Relaxed point defects in SnNa2S3 (C2/m)

Each is one defect in a periodic cell, named by the atoms that it adds and removes. Nearby atoms may have rearranged, and its site needn't be the most stable one. Unless it was free, the lattice is the bulk crystal's, which may come from another functional.

One S vacancy (Na16S23Sn8, charge +2), loosely relaxed in r2SCAN+rVV10:
47
Lattice="-5.5359 -5.7457 6.5821 -5.5359 5.7457 6.5821 -7.7211 -5.7457 -6.5723" pbc="T T T"
Na -8.844 -5.726 -3.299
Na -5.495 -4.039 -3.238
S -7.854 -3.673 -1.473
S -4.564 -2.084 -1.501
S -10.865 -5.754 -1.423
S -11.207 -2.074 -1.443
S -11.231 -9.276 -1.263
Sn -9.662 -7.611 -0.176
Sn -9.954 -3.78 -0.003
Sn -6.629 -1.951 -0.004
Na -3.343 -0.031 0.029
S -9.103 -5.799 1.449
S -12.358 0.042 1.442
S -12.046 -3.709 1.493
S -5.404 -3.671 1.48
S -8.729 -2.092 1.471
S -5.727 -0.014 1.471
Na -14.358 -3.951 3.282
Na -7.712 -3.919 3.272
Na -10.97 -1.825 3.259
Na -4.442 -1.8 3.292
Na -7.745 -0.003 3.291
Na -4.46 1.801 3.299
Na -10.953 -5.609 3.437
Na -14.547 -7.507 3.458
S -6.516 -5.835 5.048
S -13.235 -2.083 5.011
S -13.078 -5.738 5.126
S -9.989 -3.67 5.138
S -9.755 -0.007 5.132
S -6.776 2.068 5.11
S -6.724 -2.077 5.17
Sn -5.731 -4.026 6.433
Na -5.576 0.049 6.535
Na -15.479 -5.741 6.592
Sn -12.085 -3.853 6.587
Sn -8.857 -1.9 6.604
Na -12.134 0.02 6.605
Sn -8.868 1.936 6.578
Sn -5.557 3.739 6.606
S -14.287 -3.62 7.996
S -7.545 -3.612 8.09
S -10.948 -2.092 8.057
S -7.918 0.003 8.062
S -7.64 3.67 8.056
Na -13.31 -1.848 9.847
Na -9.986 -0.003 9.847

One S vacancy (Na16S23Sn8, charge -2), loosely relaxed in r2SCAN+rVV10:
47
Lattice="-5.5359 -5.7457 6.5821 -5.5359 5.7457 6.5821 -7.7211 -5.7457 -6.5723" pbc="T T T"
Na -8.843 -5.736 -3.308
Na -5.467 -4.037 -3.328
S -10.889 -5.631 -1.566
S -7.818 -3.646 -1.539
S -4.532 -2.077 -1.546
S -11.175 -2.068 -1.406
Sn -13.097 -9.451 0.033
Sn -10.121 -7.779 0.032
Na -6.666 -5.741 -0.007
Sn -9.937 -3.876 0.006
Sn -6.632 -1.93 -0.04
Na -3.282 0.02 0.028
Sn -13.241 -1.912 0.068
S -5.411 -3.655 1.426
S -8.738 -2.049 1.41
S -5.664 -0.042 1.424
S -8.914 -5.588 1.548
S -12.077 -3.812 1.469
S -12.248 -0.188 1.615
Na -14.342 -3.904 3.311
Na -7.701 -3.881 3.294
Na -11.083 -1.912 3.332
Na -4.41 -1.833 3.315
Na -7.732 -0.045 3.291
Na -4.457 1.855 3.281
Na -14.591 -7.547 3.386
Na -10.912 -5.626 3.359
S -16.596 -3.826 4.84
S -6.828 -1.991 5.01
S -13.051 -5.762 5.077
S -6.758 2.116 5.114
S -6.437 -5.71 5.219
S -10.084 -3.671 5.164
S -13.419 -2.084 5.205
S -9.794 0.006 5.154
Na -5.547 -0.007 6.444
Na -15.492 -5.709 6.565
Sn -12.202 -3.798 6.646
Sn -8.812 -1.96 6.618
Sn -8.852 1.935 6.558
S -7.893 0.01 8.027
S -7.649 3.663 8.046
S -10.985 -2.02 8.066
S -14.173 -3.839 8.185
S -7.82 -3.649 8.162
Na -13.267 -1.774 9.837
Na -9.996 -0.005 9.87

One S vacancy (Na16S23Sn8, charge +1, atomic moments summing to 0.6 μB), relaxed in r2SCAN+rVV10:
47
Lattice="-5.5359 -5.7457 6.5821 -5.5359 5.7457 6.5821 -7.7211 -5.7457 -6.5723" pbc="T T T"
Na -8.826 -5.746 -3.278
Na -5.469 -4.031 -3.264
S -10.871 -5.678 -1.477
S -7.836 -3.656 -1.497
S -4.549 -2.086 -1.51
S -11.279 -9.436 -1.426
S -11.202 -2.062 -1.433
Sn -9.863 -7.637 0.016
Sn -9.928 -3.804 0.001
Sn -13.273 -2.015 0.033
Sn -6.633 -1.941 -0.017
Na -3.342 -0.026 0.027
S -8.739 -2.047 1.446
S -12.359 0.03 1.436
S -8.972 -5.663 1.508
S -12.042 -3.706 1.502
S -5.405 -3.664 1.458
S -5.693 -0.026 1.453
Na -14.355 -3.938 3.306
Na -7.722 -3.872 3.259
Na -11.032 -1.826 3.297
Na -4.415 -1.799 3.298
Na -7.74 -0.022 3.276
Na -4.454 1.804 3.307
Na -14.544 -7.497 3.448
Na -10.903 -5.604 3.424
S -6.57 -5.872 5.039
S -13.054 -5.734 5.109
S -13.375 -2.088 5.132
S -6.72 -2.064 5.145
S -9.759 -0.004 5.134
S -6.772 2.062 5.107
S -10.019 -3.655 5.16
Sn -5.691 -4.045 6.358
Na -5.541 0.049 6.521
Na -15.48 -5.722 6.581
Sn -12.141 -3.827 6.62
Sn -8.847 -1.9 6.606
Na -12.151 0 6.592
Sn -8.862 1.939 6.573
S -7.903 0.007 8.05
S -14.228 -3.743 8.096
S -7.492 -3.607 8.051
S -10.925 -2.088 8.079
S -7.637 3.667 8.056
Na -13.31 -1.854 9.82
Na -9.99 0.006 9.846

One S vacancy (Na16S23Sn8, charge -1, atomic moments summing to 0.6 μB), relaxed in r2SCAN+rVV10:
47
Lattice="-5.5359 -5.7457 6.5821 -5.5359 5.7457 6.5821 -7.7211 -5.7457 -6.5723" pbc="T T T"
Na -8.825 -5.752 -3.28
Na -5.453 -4.012 -3.305
S -10.881 -5.637 -1.538
S -7.82 -3.65 -1.529
S -4.529 -2.069 -1.526
S -11.176 -2.069 -1.416
Na -6.657 -5.747 0.002
Sn -9.924 -3.859 0.009
Sn -6.631 -1.938 -0.03
Sn -10.152 -7.745 0.131
Sn -13.244 -1.953 0.051
S -5.404 -3.657 1.439
S -8.733 -2.044 1.429
S -5.658 -0.041 1.425
S -8.932 -5.604 1.543
S -12.067 -3.753 1.491
S -12.287 -0.073 1.532
Na -14.365 -3.913 3.33
Na -7.721 -3.877 3.285
Na -11.096 -1.85 3.319
Na -4.395 -1.818 3.307
Na -7.709 -0.042 3.285
Na -4.411 1.832 3.268
Na -14.564 -7.517 3.414
Na -10.913 -5.613 3.378
S -16.686 -3.829 4.908
S -13.046 -5.756 5.089
S -6.495 -5.786 5.138
S -6.771 -2.018 5.057
S -9.774 -0.006 5.138
S -6.759 2.102 5.113
S -10.082 -3.643 5.156
S -13.484 -2.089 5.245
Sn -5.49 -3.868 6.452
Na -5.527 0.018 6.476
Na -15.47 -5.716 6.569
Na -8.832 -5.72 6.602
Sn -12.205 -3.804 6.646
Sn -8.826 -1.934 6.607
Sn -8.856 1.938 6.561
S -7.891 0.009 8.027
S -7.64 3.67 8.048
S -7.651 -3.624 8.095
S -10.949 -2.051 8.074
S -14.184 -3.831 8.182
Na -13.28 -1.804 9.816
Na -10.006 -0.023 9.836

One Sn vacancy (Na16S24Sn7, charge -4), relaxed in r2SCAN+rVV10:
47
Lattice="-5.5359 -5.7457 6.5821 -5.5359 5.7457 6.5821 -7.7211 -5.7457 -6.5723" pbc="T T T"
Na -8.863 -5.654 -3.425
Na -5.59 -3.963 -3.377
S -10.829 -5.728 -1.5
S -7.837 -3.64 -1.487
S -4.518 -2.071 -1.454
S -11.132 -2.082 -1.45
Sn -10.06 -7.761 -0.022
Na -13.256 -5.911 0.011
Na -6.627 -5.695 0.004
Sn -9.964 -3.832 0.02
Sn -6.627 -1.924 0
S -8.931 -5.69 1.43
S -12.076 -3.761 1.428
S -5.415 -3.641 1.486
S -8.733 -2.069 1.459
S -5.703 -0.005 1.454
S -11.891 -7.683 1.594
S -12.263 -0.19 1.6
Na -14.274 -7.603 3.152
Na -10.99 -5.737 3.258
Na -14.337 -3.87 3.317
Na -11.08 -1.885 3.294
Na -7.792 0.01 3.325
Na -4.448 1.88 3.272
Na -7.659 -3.96 3.377
Na -4.517 -1.859 3.435
S -6.526 -5.934 4.986
S -16.483 -3.655 4.987
S -6.895 -1.936 4.997
S -13.079 -5.742 5.132
S -10.085 -3.703 5.097
S -13.334 -2.015 5.161
S -9.852 0.059 5.163
S -6.713 1.981 5.155
Na -15.595 -5.682 6.584
Na -8.727 -5.691 6.583
Sn -12.157 -3.766 6.586
Sn -8.73 -2.019 6.606
Sn -8.817 1.917 6.573
Sn -5.536 3.959 6.579
S -10.991 -2.014 8.014
S -7.65 3.661 8.048
S -14.24 -3.702 8.064
S -7.964 0.012 8.09
S -7.843 -3.659 8.18
Na -13.244 -1.886 9.874
Na -9.928 0.092 10.015

One Sn vacancy (Na16S24Sn7, charge -3, atomic moments summing to 0.6 μB), loosely relaxed in r2SCAN+rVV10:
47
Lattice="-5.5359 -5.7457 6.5821 -5.5359 5.7457 6.5821 -7.7211 -5.7457 -6.5723" pbc="T T T"
Na -8.872 -5.66 -3.417
Na -5.562 -3.95 -3.355
S -10.834 -5.723 -1.492
S -7.832 -3.644 -1.489
S -4.509 -2.073 -1.459
S -11.132 -2.083 -1.446
Sn -10.018 -7.756 -0.053
Na -13.255 -5.889 0.01
Na -6.624 -5.699 0.005
Sn -9.95 -3.828 0.008
Sn -6.622 -1.929 0.001
S -8.962 -5.709 1.431
S -12.068 -3.738 1.448
S -5.425 -3.647 1.492
S -8.734 -2.074 1.464
S -5.707 -0.008 1.459
S -11.896 -7.699 1.555
S -12.275 -0.164 1.572
Na -14.282 -7.598 3.159
Na -11 -5.744 3.287
Na -14.339 -3.874 3.321
Na -11.064 -1.86 3.307
Na -7.786 -0.001 3.304
Na -4.447 1.873 3.278
Na -7.684 -3.957 3.362
Na -4.505 -1.852 3.422
S -6.517 -5.916 5.012
S -16.495 -3.651 4.988
S -6.882 -1.964 5.039
S -13.079 -5.756 5.132
S -10.085 -3.692 5.111
S -13.319 -2.015 5.144
S -6.727 2.004 5.142
S -9.823 0.032 5.154
Na -15.571 -5.685 6.57
Na -8.757 -5.69 6.595
Sn -12.168 -3.777 6.585
Sn -8.768 -2.005 6.638
Sn -8.843 1.916 6.583
Sn -5.531 3.913 6.575
S -10.999 -2.025 8.027
S -7.643 3.655 8.034
S -14.246 -3.699 8.058
S -7.953 0.025 8.081
S -7.835 -3.656 8.176
Na -13.26 -1.866 9.856
Na -9.917 0.087 10.003

One interstitial S atom (Na16S25Sn8, charge -2), loosely relaxed in r2SCAN+rVV10:
49
Lattice="-5.5359 -5.7457 6.5821 -5.5359 5.7457 6.5821 -7.7211 -5.7457 -6.5723" pbc="T T T"
Na -8.924 -5.654 -3.305
Na -5.617 -3.871 -3.277
S -11.142 -9.419 -1.454
S -7.94 -3.559 -1.496
S -10.916 -5.718 -1.384
S -11.204 -2.068 -1.409
S -4.595 -2.046 -1.441
Na -6.769 -5.603 -0.313
Sn -9.885 -7.665 0.035
Sn -9.988 -3.771 0.041
Sn -6.681 -1.829 0.041
Sn -13.174 -9.557 0.053
Na -13.266 -5.697 0.051
Sn -13.293 -1.889 0.057
S -5.505 -3.654 1.407
S -12.051 -7.743 1.468
S -9.065 -5.645 1.473
S -12.115 -3.64 1.515
S -8.773 -2.038 1.506
S -2.174 -2.016 1.474
S -12.3 -0.018 1.532
S -5.656 -0.106 1.575
Na -7.624 -3.944 3.247
Na -7.802 0.056 3.226
Na -14.456 -7.492 3.268
Na -11.077 -5.663 3.338
Na -14.375 -3.9 3.291
Na -4.392 -1.862 3.261
Na -11.087 -1.827 3.346
Na -4.606 1.569 3.6
S -9.802 -3.666 4.898
S -13.553 -1.898 4.923
S -13.155 -5.787 5.067
S -6.594 -1.998 5.053
S -9.782 0.006 5.13
S -6.808 2.128 5.143
S -6.43 -5.699 5.201
Sn -8.69 -1.964 6.373
Na -15.467 -5.724 6.613
Na -8.9 -5.657 6.606
Sn -12.16 -3.75 6.591
Sn -8.909 1.961 6.619
S -7.486 -3.669 8.027
S -7.892 0.093 8.009
S -14.514 -3.673 8.176
S -10.184 -2.412 8.306
S -11.747 -1.146 8.414
Na -9.895 0.06 9.935
Na -13.613 -1.868 10.047

One interstitial S atom (Na16S25Sn8, charge -1, atomic moments summing to 0.6 μB), relaxed in r2SCAN+rVV10:
49
Lattice="-5.5359 -5.7457 6.5821 -5.5359 5.7457 6.5821 -7.7211 -5.7457 -6.5723" pbc="T T T"
Na -8.87 -5.717 -3.293
Na -5.528 -3.912 -3.304
S -7.943 -3.554 -1.511
S -4.575 -2.08 -1.471
S -11.139 -9.369 -1.414
S -10.883 -5.727 -1.433
S -11.199 -2.027 -1.423
Na -6.773 -5.565 -0.281
Na -13.271 -5.721 0.04
Sn -10.003 -3.757 0.026
Sn -6.68 -1.88 0.011
Sn -13.205 -9.553 0.088
Sn -9.88 -7.629 0.056
S -5.515 -3.6 1.445
S -5.708 -0.021 1.446
S -12.047 -7.774 1.514
S -9.076 -5.588 1.472
S -12.125 -3.645 1.49
S -2.181 -2.056 1.505
S -8.781 -2.015 1.495
S -12.306 0.001 1.545
Na -14.425 -7.522 3.235
Na -11.092 -5.726 3.284
Na -14.379 -3.886 3.29
Na -7.697 -3.927 3.274
Na -11.042 -1.841 3.297
Na -4.426 -1.804 3.284
Na -7.754 0.039 3.278
Na -4.44 1.691 3.524
S -13.184 -5.777 5.029
S -9.974 -3.741 4.972
S -13.359 -1.991 5.026
S -6.669 -2.039 5.083
S -9.807 -0.023 5.142
S -6.79 2.105 5.137
S -6.444 -5.678 5.231
Sn -8.748 -1.99 6.441
Sn -12.231 -3.869 6.451
Na -15.481 -5.692 6.643
Na -8.878 -5.732 6.587
Sn -8.911 1.931 6.611
Sn -5.587 3.85 6.625
S -7.967 -0.011 8.021
S -7.582 -3.681 8.057
S -14.281 -3.637 8.139
S -10.649 -2.54 8.061
S -11.566 -0.85 8.534
Na -13.503 -1.806 10.046
Na -9.76 0.149 10.12

One interstitial Na atom (Na17S24Sn8, charge +1), relaxed in r2SCAN+rVV10:
49
Lattice="-5.5359 -5.7457 6.5821 -5.5359 5.7457 6.5821 -7.7211 -5.7457 -6.5723" pbc="T T T"
Na -8.837 -5.749 -3.344
Na -5.507 -3.961 -3.326
S -11.126 -9.374 -1.479
S -7.842 -3.639 -1.514
S -11.117 -2.12 -1.476
S -4.526 -2.093 -1.493
S -10.808 -5.744 -1.437
Sn -13.22 -9.532 -0.016
Sn -9.906 -7.683 -0.007
Na -13.202 -5.746 0.034
Sn -9.904 -3.811 0
Sn -13.212 -1.961 -0.018
Sn -6.623 -1.917 -0.042
S -5.362 -3.612 1.43
S -8.704 -2.055 1.439
S -12.329 0 1.406
S -5.681 -0.004 1.403
S -11.986 -7.822 1.477
S -8.954 -5.75 1.469
S -11.989 -3.678 1.475
Na -6.458 -5.74 2.363
Na -14.288 -7.568 3.214
Na -14.286 -3.924 3.223
Na -11.047 -1.789 3.249
Na -11.018 -5.748 3.285
Na -4.385 -1.78 3.268
Na -7.673 0.001 3.255
Na -4.382 1.779 3.267
Na -7.958 -3.684 3.452
S -6.399 -5.746 5.039
S -13.074 -5.748 5.084
S -10.068 -3.647 5.089
S -13.369 -2.102 5.078
S -6.684 -2.026 5.12
S -9.692 -0.004 5.081
S -6.689 2.03 5.118
Na -12.141 0.008 6.213
Na -8.82 -5.745 6.518
Sn -12.158 -3.834 6.545
Na -15.451 -5.752 6.576
Sn -8.801 -1.935 6.562
Sn -8.804 1.931 6.559
S -14.249 -3.701 8.012
S -7.604 -3.688 8.002
S -10.899 -2.132 8.017
S -7.918 -0.001 8.029
S -7.598 3.68 7.998
Na -13.494 -2.067 10.016
Na -9.509 -0.005 10.178

One interstitial Sn atom (Na16S24Sn9, charge +4), loosely relaxed in r2SCAN+rVV10:
49
Lattice="-5.5359 -5.7457 6.5821 -5.5359 5.7457 6.5821 -7.7211 -5.7457 -6.5723" pbc="T T T"
Na -9.368 -5.833 -3.545
Na -5.109 -3.613 -3.314
S -11.16 -9.424 -1.455
S -11.167 -2.145 -1.432
S -10.844 -5.776 -1.314
S -7.784 -3.814 -1.216
S -4.543 -2.075 -1.231
Sn -10.04 -7.754 0.045
Na -9.973 -0.031 0.031
Na -13.286 -5.798 0.078
Sn -10.045 -3.798 0.088
Sn -6.647 -1.873 0.138
Na -3.286 -0.034 0.12
Sn -6.66 -5.779 0.29
S -12.381 -0.07 1.396
S -12.082 -3.755 1.54
S -8.738 -2.099 1.525
S -12.052 -7.862 1.55
S -8.875 -5.786 1.553
S -5.529 -3.885 1.564
S -5.713 -0.023 1.627
Na -10.832 -2.135 3.264
Na -14.344 -7.589 3.386
Na -11.059 -5.792 3.359
Na -14.354 -3.991 3.381
Na -7.77 -3.961 3.445
Na -4.533 -1.861 3.41
Na -7.81 -0.056 3.388
Na -4.516 1.785 3.417
Na -12.35 0.107 3.88
S -6.824 1.989 5.139
S -13.08 -5.767 5.186
S -6.489 -5.789 5.174
S -6.791 -2.083 5.164
S -10.063 -3.717 5.306
S -13.267 -1.91 5.3
S -10.056 -0.017 5.26
Sn -5.558 -3.854 6.6
Sn -5.585 3.742 6.587
Sn -12.147 -3.922 6.681
Sn -8.79 -2 6.684
Sn -8.82 1.908 6.679
S -14.24 -3.683 8.034
S -7.993 -0.046 8.05
S -11.048 -1.942 8.123
S -7.634 -3.655 8.16
S -7.65 3.54 8.151
Na -13.267 -1.845 10.001
Na -9.885 -0.041 10.047

One interstitial Sn atom (Na16S24Sn9, charge +2), loosely relaxed in r2SCAN+rVV10:
49
Lattice="-5.5359 -5.7457 6.5821 -5.5359 5.7457 6.5821 -7.7211 -5.7457 -6.5723" pbc="T T T"
Na -8.904 -5.746 -3.345
Na -5.559 -3.965 -3.32
S -11.213 -9.382 -1.547
S -10.888 -5.746 -1.504
S -7.871 -3.695 -1.504
S -11.209 -2.107 -1.545
S -4.618 -2.123 -1.474
Sn -9.96 -7.648 -0.051
Na -6.687 -5.744 -0.065
Sn -6.725 -1.914 -0.066
Sn -9.961 -3.844 -0.05
Na -10.023 -0.006 0.267
S -12.043 -7.85 1.403
S -9.048 -5.745 1.42
S -12.046 -3.647 1.399
S -8.776 -2.086 1.424
S -2.171 -2.03 1.361
S -12.475 0 1.355
S -5.792 -0.002 1.392
S -5.468 -3.701 1.505
Na -14.147 -7.852 3.045
Na -14.131 -3.644 3.052
Na -11.085 -5.75 3.215
Na -4.469 -1.76 3.231
Na -4.466 1.753 3.238
Na -7.925 -3.881 3.288
Na -11.097 -1.78 3.256
Na -7.769 0.003 3.275
Na -15.513 -5.745 4.12
S -13.104 -5.744 5.035
S -6.633 -5.743 5.008
S -6.784 -2.061 5.049
S -6.793 2.067 5.049
S -10.161 -3.625 5.101
S -13.401 -2.048 5.085
S -9.796 -0.002 5.144
Na -8.991 -5.752 6.508
Sn -12.261 -3.832 6.521
Sn -5.591 -3.777 6.497
Sn -8.86 -1.943 6.523
Na -5.515 0 6.501
Sn -8.863 1.937 6.535
Sn -5.588 3.776 6.497
S -7.718 -3.725 7.932
S -14.319 -3.662 8.003
S -7.848 -0.007 7.971
S -10.994 -2.055 8.09
Sn -10.406 -0.003 9.615
Na -13.465 -1.863 9.866

One interstitial Sn atom (Na16S24Sn9, charge +3, atomic moments summing to 0.7 μB), loosely relaxed in r2SCAN+rVV10:
49
Lattice="-5.5359 -5.7457 6.5821 -5.5359 5.7457 6.5821 -7.7211 -5.7457 -6.5723" pbc="T T T"
Na -9.356 -5.786 -3.586
Na -5.215 -3.682 -3.344
S -11.173 -9.45 -1.411
S -11.171 -2.109 -1.407
S -10.815 -5.779 -1.338
S -7.836 -3.694 -1.324
S -4.538 -2.085 -1.298
Sn -13.285 -9.579 0.054
Sn -10.007 -7.766 0.056
Na -13.273 -5.778 0.052
Sn -10.01 -3.793 0.069
Sn -6.642 -1.897 0.103
Na -9.975 -0.034 0.085
Na -3.298 -0.034 0.088
Sn -6.65 -5.784 0.374
S -12.06 -7.824 1.533
S -12.07 -3.747 1.531
S -8.715 -2.111 1.537
S -12.398 -0.04 1.494
S -8.966 -5.782 1.587
S -5.477 -3.791 1.579
S -5.689 -0.033 1.588
Na -10.795 -2.122 3.236
Na -14.366 -7.566 3.369
Na -11.092 -5.786 3.385
Na -14.365 -3.993 3.378
Na -7.767 -3.966 3.447
Na -4.503 -1.856 3.427
Na -7.764 -0.042 3.366
Na -4.5 1.791 3.426
Na -12.38 -0.007 4.049
S -6.786 2.015 5.149
S -13.103 -5.776 5.211
S -6.47 -5.78 5.198
S -13.355 -2.099 5.248
S -6.775 -2.086 5.158
S -9.91 -0.031 5.176
S -10.074 -3.723 5.273
Sn -8.82 -1.97 6.635
Sn -8.825 1.9 6.637
Sn -5.566 3.757 6.618
Sn -12.172 -3.914 6.678
S -7.984 -0.036 8.045
S -14.247 -3.699 8.103
S -7.664 -3.629 8.129
S -7.658 3.552 8.13
S -11.009 -2.026 8.158
Na -13.3 -1.846 10.028
Na -9.887 -0.037 10.037

S in place of one Na atom (Na15S25Sn8, charge +1), loosely relaxed in r2SCAN+rVV10:
48
Lattice="-5.5359 -5.7457 6.5821 -5.5359 5.7457 6.5821 -7.7211 -5.7457 -6.5723" pbc="T T T"
Na -8.829 -5.536 -3.282
Na -5.476 -3.9 -3.296
S -10.912 -5.743 -1.507
S -7.804 -3.653 -1.506
S -11.126 -2.051 -1.528
S -11.316 -9.456 -1.394
S -4.456 -2.069 -1.377
Sn -9.901 -3.824 -0.066
Sn -10.098 -7.68 -0.015
Na -6.611 -5.693 -0.004
Sn -6.611 -1.959 0.027
Sn -13.098 -1.939 0.029
Sn -13.305 -9.571 0.085
S -8.986 -5.81 1.356
S -11.894 -3.724 1.408
S -12.072 -7.799 1.538
S -5.373 -3.693 1.479
S -8.68 -2.112 1.466
S -12.281 0.005 1.516
S -5.649 -0.046 1.554
Na -11.066 -5.726 3.232
Na -11.025 -1.86 3.228
Na -14.367 -7.43 3.296
Na -7.74 -3.996 3.295
S -14.366 -3.28 3.299
Na -7.741 -0.025 3.295
Na -4.465 1.845 3.301
Na -4.453 -1.855 3.354
S -13.597 -2.105 4.812
S -9.838 -0.047 5.037
S -10.111 -3.694 5.111
S -6.8 -2.112 5.121
S -13.021 -5.78 5.171
S -6.498 -5.812 5.241
S -6.783 2.095 5.207
Sn -8.933 1.764 6.497
Na -15.463 -5.749 6.554
Na -8.877 -5.691 6.602
Sn -8.867 -1.958 6.562
Na -5.554 -0.003 6.598
Sn -12.086 -3.978 6.673
S -14.241 -3.655 7.953
S -11.017 -2.07 7.967
S -7.991 -0.032 7.996
S -7.68 -3.654 8.099
S -7.406 3.64 8.355
Na -13.279 -1.831 9.87
Na -9.951 0.027 9.936

S in place of one Na atom (Na15S25Sn8, charge +3), loosely relaxed in r2SCAN+rVV10:
48
Lattice="-5.5359 -5.7457 6.5821 -5.5359 5.7457 6.5821 -7.7211 -5.7457 -6.5723" pbc="T T T"
Na -8.864 -5.533 -3.309
Na -5.384 -3.916 -3.318
S -7.68 -3.656 -1.608
S -11.233 -9.422 -1.439
S -10.91 -5.726 -1.394
S -4.405 -2.065 -1.366
S -11.142 -2.209 -1.337
Sn -9.625 -3.884 -0.193
Sn -10.143 -7.708 0.017
Sn -6.552 -1.938 0.009
Sn -13.227 -1.827 -0.023
S -9.032 -5.779 1.355
S -8.728 -2.167 1.425
S -5.43 -3.697 1.475
S -12.337 -0.024 1.462
S -5.668 -0.049 1.549
S -12.084 -7.836 1.556
S -12.496 -3.666 1.889
S -14.145 -3.308 3.097
Na -10.926 -1.778 3.229
Na -14.376 -7.442 3.278
Na -11.018 -5.801 3.318
Na -7.742 -3.966 3.293
Na -7.722 -0.039 3.302
Na -4.458 1.835 3.286
Na -4.537 -1.848 3.373
S -13.486 -2.098 4.644
S -9.79 -0.035 5.041
S -10.097 -3.683 5.083
S -6.785 -2.093 5.12
S -13.029 -5.788 5.172
S -6.484 -5.756 5.16
S -6.759 2.127 5.306
Na -15.46 -5.744 6.545
Sn -8.962 1.762 6.545
Na -8.87 -5.664 6.567
Sn -12.047 -3.978 6.642
Sn -5.582 -3.786 6.608
Sn -8.865 -1.961 6.566
Na -12.115 0.02 6.559
Na -5.607 -0.039 6.639
S -14.222 -3.593 7.898
S -11.009 -2.079 7.962
S -8.013 -0.039 8.026
S -7.672 -3.668 8.072
S -7.6 3.628 8.43
Na -13.237 -1.844 9.878
Na -9.953 0.026 9.912

S in place of one Na atom (Na15S25Sn8, charge -1), loosely relaxed in r2SCAN+rVV10:
48
Lattice="-5.5359 -5.7457 6.5821 -5.5359 5.7457 6.5821 -7.7211 -5.7457 -6.5723" pbc="T T T"
Na -5.657 -3.996 -3.254
S -9.962 -5.744 -2.902
S -4.526 -2.1 -1.531
S -11.12 -9.38 -1.44
S -7.822 -3.656 -1.378
S -11.114 -2.111 -1.438
S -10.859 -5.75 -1.124
Sn -6.604 -1.937 -0.006
Na -9.957 -0.002 0.015
Sn -9.858 -7.746 0.188
Sn -9.865 -3.746 0.195
S -12.389 0.002 1.432
S -5.677 0 1.414
S -12.048 -7.827 1.525
S -12.053 -3.669 1.535
S -5.378 -3.661 1.463
S -8.932 -5.744 1.641
S -8.704 -2.013 1.566
Na -4.294 -1.807 3.207
Na -4.297 1.805 3.216
Na -14.381 -7.652 3.304
Na -11.054 -5.751 3.326
Na -7.673 -3.919 3.321
Na -14.38 -3.84 3.306
Na -11.195 -1.749 3.327
Na -7.662 0.006 3.313
S -6.666 -2.02 5.04
S -6.67 2.024 5.042
S -13.104 -5.748 5.125
S -6.427 -5.749 5.07
S -10.067 -3.648 5.05
S -9.757 -0.004 5.096
S -13.353 -2.087 5.2
Na -8.828 -5.747 6.536
Sn -5.516 -3.807 6.547
Sn -8.813 -1.931 6.514
Sn -8.822 1.924 6.516
Sn -5.508 3.807 6.549
Sn -12.144 -3.811 6.576
Na -12.155 -0.002 6.625
Na -5.617 0.001 6.656
S -7.639 -3.612 7.909
S -7.636 3.607 7.9
S -10.906 -2.093 8.043
S -7.942 0 8.032
S -14.25 -3.737 8.142
Na -13.218 -1.833 9.899
Na -9.93 0 9.871

S in place of one Na atom (Na15S25Sn8, charge -3), loosely relaxed in r2SCAN+rVV10:
48
Lattice="-5.5359 -5.7457 6.5821 -5.5359 5.7457 6.5821 -7.7211 -5.7457 -6.5723" pbc="T T T"
Na -5.462 -3.947 -3.266
Na -8.638 -5.709 -3.171
S -4.672 -1.954 -1.625
S -10.822 -5.769 -1.466
S -11.031 -2.023 -1.521
S -11.199 -9.426 -1.362
S -7.837 -3.696 -1.445
Sn -9.952 -7.691 0.038
Sn -9.917 -3.802 0.027
Sn -6.582 -1.924 0.011
Sn -13.243 -9.585 0.072
S -12.021 -3.689 1.404
S -1.85 -1.563 1.431
S -12.081 -7.782 1.52
S -9.059 -5.755 1.521
S -8.759 -2.041 1.478
S -12.159 0.048 1.48
S -5.671 -0.005 1.517
S -5.651 -3.672 1.603
S -15.183 -3.298 2.496
Na -14.318 -7.606 3.296
Na -11.215 -5.705 3.276
Na -7.81 -3.918 3.292
Na -11.158 -1.876 3.293
Na -4.333 -1.912 3.272
Na -4.328 1.808 3.274
Na -7.717 -0.014 3.365
S -6.388 -5.727 5.047
S -9.857 -0.161 5.034
S -6.516 2.053 4.98
S -10.114 -3.726 5.084
S -6.738 -2.143 5.093
S -13.144 -5.729 5.221
S -13.36 -2.047 5.241
Na -8.947 -5.773 6.391
Sn -5.428 3.806 6.419
Sn -8.87 -2.004 6.525
Na -15.451 -5.713 6.605
Sn -12.196 -3.825 6.64
Na -5.567 -0.009 6.556
Na -12.132 -0.001 6.656
Sn -8.833 1.807 6.682
S -7.67 -3.877 7.993
S -7.881 -0.359 8.035
S -14.287 -3.675 8.135
S -10.959 -2.133 8.079
Na -9.831 0.17 9.827
Na -13.282 -1.845 9.943

S in place of one Na atom (Na15S25Sn8, charge +2, atomic moments summing to 0.7 μB), loosely relaxed in r2SCAN+rVV10:
48
Lattice="-5.5359 -5.7457 6.5821 -5.5359 5.7457 6.5821 -7.7211 -5.7457 -6.5723" pbc="T T T"
Na -8.832 -5.505 -3.282
Na -5.485 -3.921 -3.276
S -10.889 -5.758 -1.453
S -7.794 -3.661 -1.495
S -11.104 -2.098 -1.522
S -11.245 -9.419 -1.407
S -4.455 -2.077 -1.376
Na -6.608 -5.695 0.007
Sn -9.87 -3.828 -0.036
Sn -6.608 -1.961 0.018
Sn -13.085 -1.919 -0.032
Sn -10.126 -7.667 0.054
S -8.997 -5.803 1.384
S -11.968 -3.692 1.416
S -12.105 -7.839 1.549
S -5.378 -3.692 1.491
S -8.692 -2.114 1.468
S -12.304 -0.013 1.473
S -5.658 -0.052 1.552
Na -10.979 -1.836 3.199
Na -14.374 -7.45 3.3
Na -11.064 -5.733 3.251
Na -7.741 -3.991 3.294
S -14.338 -3.264 3.294
Na -7.737 -0.028 3.297
Na -4.463 1.832 3.281
Na -4.511 -1.834 3.381
S -13.52 -2.095 4.732
S -9.829 -0.058 5.031
S -10.103 -3.693 5.094
S -6.797 -2.116 5.124
S -13.024 -5.77 5.168
S -6.483 -5.803 5.207
S -6.788 2.125 5.234
Na -15.454 -5.749 6.547
Sn -8.961 1.745 6.499
Na -8.87 -5.694 6.582
Sn -5.602 -3.832 6.623
Sn -8.876 -1.964 6.571
Na -5.577 -0.012 6.608
Sn -12.056 -3.986 6.669
S -14.236 -3.625 7.921
S -11.021 -2.076 7.963
S -7.992 -0.032 8
S -7.683 -3.666 8.083
S -7.47 3.64 8.437
Na -13.278 -1.826 9.87
Na -9.941 0.024 9.925
